Relaxed structures: R-3m KLaS2(0001) on P4/n SrBr2(110)

8 cells of KLaS2(0001) on 1 of SrBr2(110), with [1-100] along [001]; the film is strained by −4.0% and −4.2% in the plane and +3.7% along its normal. The learned potential PET-MAD placed the film on the substrate, for up to three pairs of terminations. DFT then relaxed up to 6 Å on each side of the interface, with the rest of the substrate held and the rest of the film rigid, and the same atoms of each slab alone.

The interface (60 Br, 24 K, 24 La, 48 S and 30 Sr atoms), relaxed in r2SCAN+rVV10:
186
Lattice="7.0854 0 0 0 16.4021 0 0 0 61.44" pbc="T T F"
Br 6.983 0.196 6.991
Br 3.431 16.291 6.976
Sr 5.315 14.078 7.668
Sr 5.122 2.418 7.854
Br 4.745 11.197 8.585
Br 2.319 2.959 8.668
Br 6.142 5.213 8.688
Br 0.879 13.428 8.827
Sr 1.716 16.332 9.591
Sr 5.294 8.123 9.88
Br 0.72 9.729 10.327
Br 6.325 1.673 10.442
Br 2.72 6.646 10.396
Br 4.358 14.753 10.425
Sr 1.029 4.196 11.212
Sr 6.213 12.217 11.246
Br 2.662 1.631 12.193
Br 6.331 6.516 12.294
Br 4.407 9.87 12.277
Br 0.734 14.758 12.255
Sr 5.324 0.114 12.866
Sr 1.761 8.315 12.866
Br 6.33 3.117 13.739
Br 0.756 11.318 13.739
Br 2.64 5.061 13.811
Br 4.446 13.262 13.811
Sr 5.324 5.656 15.297
Sr 1.761 13.857 15.297
Br 0 0 15.411
Br 3.543 0 15.411
Br 0 8.201 15.411
Br 3.543 8.201 15.411
Sr 1.761 2.545 15.525
Sr 5.324 10.746 15.525
Br 4.446 3.14 17.011
Br 2.64 11.341 17.011
Br 0.756 5.084 17.082
Br 6.33 13.285 17.082
Sr 1.761 8.087 17.956
Sr 5.324 16.288 17.956
Br 0.756 1.671 18.527
Br 6.33 9.872 18.527
Br 4.446 6.601 18.551
Br 2.64 14.802 18.551
Sr 6.082 4.101 19.511
Sr 1.004 12.302 19.511
Br 4.446 1.6 20.471
Br 0.756 6.53 20.495
Br 2.64 9.801 20.471
Br 6.33 14.731 20.495
Sr 1.761 0.114 21.067
Sr 5.324 8.315 21.067
Br 0.756 3.117 21.941
Br 6.33 11.318 21.941
Br 4.446 5.061 22.012
Br 2.64 13.262 22.012
Sr 1.761 5.656 23.497
Sr 5.324 13.857 23.497
Br 0 0 23.612
Br 3.543 0 23.612
Br 0 8.201 23.612
Br 3.543 8.201 23.612
Sr 5.324 2.545 23.726
Sr 1.761 10.746 23.726
Br 2.64 3.14 25.212
Br 4.446 11.341 25.212
Br 6.33 5.084 25.283
Br 0.756 13.285 25.283
Sr 5.335 8.037 26.146
Sr 1.787 16.314 26.152
Br 2.657 6.567 26.714
Br 0.755 9.884 26.688
Br 4.457 14.711 26.66
Br 6.388 1.715 26.778
Sr 6.1 12.21 27.736
Sr 1.022 4.151 27.815
Br 2.792 1.74 28.456
Br 0.834 14.53 28.581
Br 4.439 9.668 28.709
Br 6.405 6.666 28.752
Sr 1.775 8.366 29.098
Sr 5.29 16.379 29.071
Br 4.411 13.056 30.154
Br 6.527 3.403 30.43
Br 2.607 5.678 30.434
Br 0.779 11.03 30.407
Br 0.014 16.275 31.43
Br 3.336 16.354 31.359
Sr 1.749 13.8 31.631
K 5.335 6.046 32.104
K 5.179 10.282 32.188
Sr 1.668 3.674 32.583
K 5.248 1.805 32.765
K 5.253 14.345 32.803
S 0.52 5.793 34.315
S 4.081 8.003 34.315
S 3.997 3.913 34.419
S 0.47 10.075 34.397
S 4.033 12.178 34.426
S 0.646 14.142 34.488
S 0.597 1.905 34.61
S 4.112 16.249 34.807
La 6.425 8.02 35.932
La 2.862 10.052 35.928
La 2.875 6.03 36.005
La 6.452 12.065 36.056
La 6.426 3.942 36.162
La 2.926 14.13 36.213
La 6.513 16.186 36.195
La 2.919 1.879 36.273
S 1.678 8.021 37.617
S 5.225 10.01 37.616
S 1.712 4.004 37.739
S 5.217 6.001 37.661
S 1.717 12.044 37.715
S 5.324 1.882 37.793
S 5.328 14.12 37.766
S 1.753 16.213 37.838
K 0.552 1.862 39.859
K 4.095 3.912 39.859
K 0.552 5.963 39.859
K 4.095 8.013 39.859
K 0.552 10.063 39.859
K 4.095 12.113 39.859
K 0.552 14.164 39.859
K 4.095 16.214 39.859
S 2.913 1.863 41.997
S 6.456 3.914 41.997
S 2.913 5.964 41.997
S 6.456 8.014 41.997
S 2.913 10.065 41.997
S 6.456 12.115 41.997
S 2.913 14.165 41.997
S 6.456 16.215 41.997
La 5.276 1.862 43.624
La 1.733 3.912 43.624
La 5.276 5.963 43.624
La 1.733 8.013 43.624
La 5.276 10.063 43.624
La 1.733 12.113 43.624
La 5.276 14.164 43.624
La 1.733 16.214 43.624
S 0.553 1.862 45.25
S 4.095 3.913 45.25
S 0.553 5.963 45.25
S 4.095 8.013 45.25
S 0.553 10.064 45.25
S 4.095 12.114 45.25
S 0.553 14.164 45.25
S 4.095 16.214 45.25
K 2.914 1.862 47.387
K 6.456 3.912 47.387
K 2.914 5.963 47.387
K 6.456 8.013 47.387
K 2.914 10.063 47.387
K 6.456 12.113 47.387
K 2.914 14.164 47.387
K 6.456 16.214 47.387
S 5.301 1.864 49.476
S 1.712 3.913 49.476
S 5.301 5.965 49.476
S 1.712 8.014 49.476
S 5.301 10.066 49.476
S 1.712 12.114 49.476
S 5.301 14.166 49.476
S 1.712 16.215 49.476
La 0.571 1.859 51.138
La 4.084 3.912 51.074
La 0.571 5.96 51.138
La 4.084 8.012 51.074
La 0.571 10.06 51.138
La 4.084 12.113 51.074
La 0.571 14.161 51.138
La 4.084 16.213 51.074
S 2.931 1.863 52.701
S 2.931 5.964 52.701
S 2.931 10.065 52.701
S 2.931 14.165 52.701
S 6.442 3.912 52.753
S 6.442 8.012 52.753
S 6.442 12.113 52.753
S 6.442 16.213 52.753
K 5.256 1.858 54.557
K 5.256 5.959 54.557
K 5.256 10.059 54.557
K 5.256 14.16 54.557

The strained slab of R-3m KLaS2(0001) alone (24 K, 24 La and 48 S atoms), relaxed in r2SCAN+rVV10:
96
Lattice="7.0854 0 0 0 16.4021 0 0 0 35.84" pbc="T T F"
K 5.317 1.892 6.977
K 5.317 5.992 6.977
K 5.318 10.091 6.976
K 5.319 14.194 6.977
S 0.539 1.893 8.822
S 4.12 3.942 8.754
S 0.538 5.994 8.822
S 4.12 8.043 8.754
S 0.538 10.094 8.822
S 4.12 12.143 8.754
S 0.539 14.195 8.823
S 4.12 16.244 8.754
La 2.902 1.892 10.376
La 6.477 3.943 10.448
La 2.902 5.993 10.376
La 6.477 8.043 10.449
La 2.902 10.093 10.375
La 6.477 12.144 10.448
La 2.902 14.194 10.376
La 6.477 16.244 10.449
S 5.256 1.893 12.04
S 1.767 3.943 12.027
S 5.255 5.994 12.04
S 1.767 8.044 12.027
S 5.255 10.094 12.04
S 1.767 12.144 12.026
S 5.256 14.194 12.04
S 1.768 16.244 12.027
K 0.562 1.893 14.157
K 4.105 3.943 14.157
K 0.562 5.994 14.157
K 4.105 8.044 14.157
K 0.562 10.094 14.157
K 4.105 12.145 14.157
K 0.562 14.195 14.157
K 4.105 16.245 14.157
S 2.924 1.894 16.295
S 6.466 3.945 16.295
S 2.924 5.995 16.295
S 6.466 8.045 16.295
S 2.924 10.095 16.295
S 6.466 12.146 16.295
S 2.924 14.196 16.295
S 6.466 16.246 16.295
La 5.286 1.893 17.922
La 1.744 3.943 17.922
La 5.286 5.994 17.922
La 1.744 8.044 17.922
La 5.286 10.094 17.922
La 1.744 12.144 17.922
La 5.286 14.195 17.922
La 1.744 16.245 17.922
S 0.563 1.893 19.548
S 4.106 3.944 19.548
S 0.563 5.994 19.548
S 4.106 8.044 19.548
S 0.563 10.095 19.548
S 4.106 12.145 19.548
S 0.563 14.195 19.548
S 4.106 16.245 19.548
K 2.924 1.893 21.685
K 6.467 3.943 21.685
K 2.924 5.994 21.685
K 6.467 8.044 21.685
K 2.924 10.094 21.685
K 6.467 12.145 21.685
K 2.924 14.195 21.685
K 6.467 16.245 21.685
S 5.311 1.895 23.774
S 1.722 3.944 23.774
S 5.311 5.996 23.774
S 1.722 8.045 23.774
S 5.311 10.097 23.774
S 1.722 12.145 23.774
S 5.311 14.197 23.774
S 1.722 16.246 23.774
La 0.582 1.89 25.436
La 4.094 3.942 25.372
La 0.582 5.991 25.436
La 4.094 8.043 25.372
La 0.582 10.091 25.436
La 4.094 12.144 25.372
La 0.582 14.192 25.436
La 4.094 16.244 25.372
S 2.941 1.894 26.999
S 2.941 5.995 26.999
S 2.941 10.095 26.999
S 2.941 14.196 26.999
S 6.452 3.942 27.051
S 6.452 8.043 27.051
S 6.452 12.143 27.051
S 6.452 16.244 27.051
K 5.266 1.889 28.855
K 5.266 5.99 28.855
K 5.266 10.091 28.855
K 5.266 14.191 28.855

The interface (60 Br, 24 K, 24 La, 48 S and 30 Sr atoms), relaxed in r2SCAN+rVV10:
186
Lattice="7.0854 0 0 0 16.4021 0 0 0 60.48" pbc="T T F"
Br 3.931 12.566 6.65
Br 3.154 4.372 6.651
Br 0.17 0.08 8.023
Br 6.922 8.28 8.024
Br 3.775 0.005 8.059
Br 3.306 8.204 8.053
Sr 5.077 5.852 8.407
Sr 2.008 14.05 8.406
Sr 2.001 2.419 8.573
Sr 5.083 10.617 8.575
Br 4.715 3.023 9.848
Br 0.735 5.105 9.815
Br 2.372 11.22 9.85
Br 6.354 13.305 9.814
Sr 1.636 8.101 10.614
Sr 5.453 16.3 10.612
Br 0.825 1.667 11.404
Br 4.343 6.58 11.385
Br 6.263 9.871 11.405
Br 2.745 14.78 11.385
Sr 6.082 4.101 12.344
Sr 1.004 12.302 12.344
Br 4.446 1.6 13.304
Br 0.756 6.53 13.327
Br 2.64 9.801 13.304
Br 6.33 14.731 13.327
Sr 1.761 0.114 13.899
Sr 5.324 8.315 13.899
Br 0.756 3.117 14.773
Br 4.446 5.061 14.844
Br 6.33 11.318 14.773
Br 2.64 13.262 14.844
Sr 1.761 5.656 16.33
Sr 5.324 13.857 16.33
Br 0 0 16.444
Br 3.543 0 16.444
Br 0 8.201 16.444
Br 3.543 8.201 16.444
Sr 5.324 2.545 16.558
Sr 1.761 10.746 16.558
Br 2.64 3.14 18.044
Br 4.446 11.341 18.044
Br 6.33 5.084 18.115
Br 0.756 13.285 18.115
Sr 5.324 8.087 18.989
Sr 1.761 16.288 18.989
Br 6.33 1.671 19.561
Br 2.64 6.601 19.584
Br 0.756 9.872 19.561
Br 4.446 14.802 19.584
Sr 1.004 4.101 20.545
Sr 6.082 12.302 20.545
Br 2.64 1.6 21.505
Br 6.33 6.53 21.528
Br 4.446 9.801 21.505
Br 0.756 14.731 21.528
Sr 5.324 0.114 22.1
Sr 1.761 8.315 22.1
Br 6.33 3.117 22.974
Br 2.64 5.061 23.045
Br 0.756 11.318 22.974
Br 4.446 13.262 23.045
Sr 5.324 5.656 24.531
Sr 1.761 13.857 24.531
Br 0 0 24.645
Br 3.543 0 24.645
Br 0 8.201 24.645
Br 3.543 8.201 24.645
Sr 1.761 2.545 24.759
Sr 5.324 10.746 24.759
Br 4.294 3.436 26.233
Br 2.788 11.625 26.249
Br 0.694 5.198 26.43
Br 6.403 13.387 26.438
Sr 1.778 8.045 27.35
Sr 5.318 16.228 27.364
Br 0.598 1.702 27.551
Br 6.486 9.899 27.564
Sr 6.043 4.038 28.708
Sr 1.046 12.253 28.738
Br 3.958 6.342 29.076
Br 3.176 14.555 29.079
Br 3.838 1.869 29.398
Br 3.231 10.037 29.433
Br 0.391 6.687 29.979
Br 6.79 14.886 30.003
Br 0.239 2.621 30.965
Br 6.804 10.815 30.98
Sr 5.259 8.237 31.461
K 4.514 12.802 31.535
K 2.484 4.622 31.585
Sr 1.849 0.171 31.658
K 5.192 0.528 31.747
K 1.894 8.808 31.877
S 3.528 6.774 33.626
S 3.447 2.408 33.667
S 3.424 14.938 33.671
S 0.011 4.653 33.847
S 3.51 10.684 33.766
S 0.006 0.439 33.929
S 6.883 8.636 33.895
S 6.973 12.886 33.901
La 4.69 4.593 35.222
La 1.073 10.785 35.328
La 1.133 2.582 35.399
La 1.115 6.642 35.432
La 4.64 12.801 35.386
La 4.644 0.497 35.478
La 4.603 8.711 35.544
La 1.115 14.81 35.502
S 5.822 2.589 36.98
S 2.38 4.61 36.991
S 5.812 6.586 37.013
S 5.831 10.783 37.04
S 2.299 0.517 37.083
S 2.218 8.732 37.069
S 2.302 12.749 37.056
S 5.796 14.844 37.069
K 7.005 0.5 39.165
K 3.462 2.55 39.165
K 7.005 4.601 39.165
K 3.462 6.651 39.165
K 7.005 8.701 39.165
K 3.462 10.751 39.165
K 7.005 12.802 39.165
K 3.462 14.852 39.165
S 4.644 0.501 41.303
S 1.101 2.551 41.303
S 4.644 4.602 41.303
S 1.101 6.652 41.303
S 4.644 8.702 41.303
S 1.101 10.753 41.303
S 4.644 12.803 41.303
S 1.101 14.853 41.303
La 2.281 0.5 42.931
La 5.824 2.55 42.931
La 2.281 4.6 42.931
La 5.824 6.651 42.931
La 2.281 8.701 42.931
La 5.824 10.751 42.931
La 2.281 12.801 42.931
La 5.824 14.852 42.931
S 7.004 0.5 44.556
S 3.462 2.551 44.556
S 7.004 4.601 44.556
S 3.462 6.651 44.556
S 7.004 8.701 44.556
S 3.462 10.752 44.556
S 7.004 12.802 44.556
S 3.462 14.852 44.556
K 4.643 0.5 46.693
K 1.1 2.55 46.693
K 4.643 4.601 46.693
K 1.1 6.651 46.693
K 4.643 8.701 46.693
K 1.1 10.751 46.693
K 4.643 12.802 46.693
K 1.1 14.852 46.693
S 2.256 0.502 48.782
S 5.845 2.551 48.782
S 2.256 4.603 48.782
S 5.845 6.652 48.782
S 2.256 8.703 48.782
S 5.845 10.752 48.782
S 2.256 12.804 48.782
S 5.845 14.853 48.782
La 6.986 0.497 50.444
La 3.473 2.549 50.38
La 6.986 4.598 50.444
La 3.473 6.65 50.38
La 6.986 8.698 50.444
La 3.473 10.75 50.38
La 6.986 12.799 50.444
La 3.473 14.851 50.38
S 4.626 0.501 52.007
S 4.626 4.602 52.007
S 4.626 8.702 52.007
S 4.626 12.803 52.007
S 1.115 2.549 52.059
S 1.115 6.65 52.059
S 1.115 10.75 52.059
S 1.115 14.851 52.059
K 2.301 0.496 53.863
K 2.301 4.597 53.863
K 2.301 8.697 53.863
K 2.301 12.798 53.863

The interface (60 Br, 24 K, 24 La, 48 S and 30 Sr atoms), relaxed in r2SCAN+rVV10:
186
Lattice="7.0854 0 0 0 16.4021 0 0 0 64" pbc="T T F"
Br 0.69 5.198 7.411
Br 6.393 13.397 7.406
Sr 5.343 15.881 8.548
Sr 1.747 7.68 8.551
Br 0.479 1.487 8.775
Br 6.609 9.684 8.775
Br 4.461 6.562 9.011
Br 2.632 14.756 9.017
Sr 6.197 4.093 9.785
Sr 0.884 12.293 9.784
Br 4.286 1.664 10.556
Br 2.802 9.873 10.557
Br 0.732 6.465 11.042
Br 6.349 14.667 11.041
Sr 1.738 0.16 11.403
Sr 5.344 8.362 11.403
Br 0.729 3.078 12.275
Br 6.357 11.279 12.278
Br 4.429 4.973 12.379
Br 2.656 13.178 12.38
Sr 1.761 5.656 13.881
Sr 5.324 13.857 13.881
Br 0 0 13.996
Br 3.543 0 13.996
Br 0 8.201 13.996
Br 3.543 8.201 13.996
Sr 5.324 2.545 14.11
Sr 1.761 10.746 14.11
Br 2.64 3.14 15.596
Br 4.446 11.341 15.596
Br 6.33 5.084 15.667
Br 0.756 13.285 15.667
Sr 5.324 8.087 16.541
Sr 1.761 16.288 16.541
Br 6.33 1.671 17.112
Br 2.64 6.601 17.136
Br 0.756 9.872 17.112
Br 4.446 14.802 17.136
Sr 1.004 4.101 18.096
Sr 6.082 12.302 18.096
Br 2.64 1.6 19.056
Br 6.33 6.53 19.08
Br 4.446 9.801 19.056
Br 0.756 14.731 19.08
Sr 5.324 0.114 19.652
Sr 1.761 8.315 19.652
Br 6.33 3.117 20.525
Br 0.756 11.318 20.525
Br 2.64 5.061 20.597
Br 4.446 13.262 20.597
Sr 5.324 5.656 22.082
Sr 1.761 13.857 22.082
Br 0 0 22.197
Br 3.543 0 22.197
Br 0 8.201 22.197
Br 3.543 8.201 22.197
Sr 1.761 2.545 22.311
Sr 5.324 10.746 22.311
Br 4.446 3.14 23.797
Br 2.64 11.341 23.797
Br 0.756 5.084 23.868
Br 6.33 13.285 23.868
Sr 1.761 8.087 24.742
Sr 5.324 16.288 24.742
Br 0.756 1.671 25.313
Br 4.446 6.601 25.337
Br 6.33 9.872 25.313
Br 2.64 14.802 25.337
Sr 6.082 4.101 26.297
Sr 1.004 12.302 26.297
Br 0.818 6.538 27.233
Br 6.268 14.741 27.232
Br 4.368 1.627 27.288
Br 2.718 9.826 27.285
Sr 1.658 0.097 28.042
Sr 5.427 8.297 28.039
Br 0.775 3.106 28.831
Br 4.729 5.187 28.806
Br 6.306 11.308 28.833
Br 2.359 13.39 28.797
Sr 1.996 5.798 30.062
Sr 5.092 14.002 30.059
Sr 5.178 2.349 30.263
Sr 1.906 10.552 30.256
Br 3.35 0.028 30.634
Br 0.126 8.094 30.587
Br 3.74 8.232 30.634
Br 6.966 16.29 30.596
Br 3.207 3.849 31.966
Br 3.847 12.074 31.959
K 3.501 1.873 34.733
K 3.627 5.966 34.709
K 3.656 10.08 34.724
K 3.532 14.161 34.725
S 4.775 3.915 36.508
S 1.28 5.974 36.545
S 4.797 8.023 36.51
S 1.283 10.084 36.539
S 4.781 12.137 36.522
S 4.759 16.227 36.5
S 1.248 1.876 36.592
S 1.255 14.184 36.587
La 5.978 1.873 38.136
La 6.001 5.972 38.123
La 6.004 10.081 38.126
La 5.982 14.184 38.138
La 2.417 3.93 38.198
La 2.425 8.028 38.178
La 2.418 12.127 38.198
La 2.41 16.229 38.21
S 3.629 1.88 39.804
S 0.043 3.927 39.784
S 3.642 5.982 39.786
S 0.055 8.027 39.773
S 3.642 10.074 39.786
S 0.045 12.128 39.785
S 3.63 14.178 39.803
S 0.037 16.231 39.794
K 1.247 1.878 41.92
K 4.79 3.928 41.92
K 1.247 5.978 41.92
K 4.79 8.029 41.92
K 1.247 10.079 41.92
K 4.79 12.129 41.92
K 1.247 14.179 41.92
K 4.79 16.23 41.92
S 5.971 1.879 44.059
S 2.429 3.929 44.059
S 5.971 5.98 44.059
S 2.429 8.03 44.059
S 5.971 10.08 44.059
S 2.429 12.13 44.059
S 5.971 14.181 44.059
S 2.429 16.231 44.059
La 3.608 1.878 45.686
La 0.066 3.928 45.686
La 3.608 5.978 45.686
La 0.066 8.028 45.686
La 3.608 10.079 45.686
La 0.066 12.129 45.686
La 3.608 14.179 45.686
La 0.066 16.229 45.686
S 1.247 1.878 47.312
S 4.789 3.928 47.312
S 1.247 5.979 47.312
S 4.789 8.029 47.312
S 1.247 10.079 47.312
S 4.789 12.13 47.312
S 1.247 14.18 47.312
S 4.789 16.23 47.312
K 5.971 1.878 49.449
K 2.428 3.928 49.449
K 5.971 5.978 49.449
K 2.428 8.029 49.449
K 5.971 10.079 49.449
K 2.428 12.129 49.449
K 5.971 14.179 49.449
K 2.428 16.23 49.449
S 3.584 1.88 51.537
S 0.087 3.929 51.537
S 3.584 5.981 51.537
S 0.087 8.03 51.537
S 3.584 10.081 51.537
S 0.087 12.13 51.537
S 3.584 14.182 51.537
S 0.087 16.231 51.537
La 4.801 3.927 53.135
La 4.801 8.028 53.135
La 4.801 12.128 53.135
La 4.801 16.229 53.135
La 1.228 1.875 53.199
La 1.228 5.976 53.199
La 1.228 10.076 53.199
La 1.228 14.177 53.199
S 5.953 1.879 54.763
S 2.443 3.927 54.815
S 5.953 5.979 54.763
S 2.443 8.028 54.815
S 5.953 10.08 54.763
S 2.443 12.128 54.815
S 5.953 14.181 54.763
S 2.443 16.229 54.815
K 3.629 1.874 56.618
K 3.629 5.974 56.618
K 3.629 10.075 56.618
K 3.629 14.176 56.618
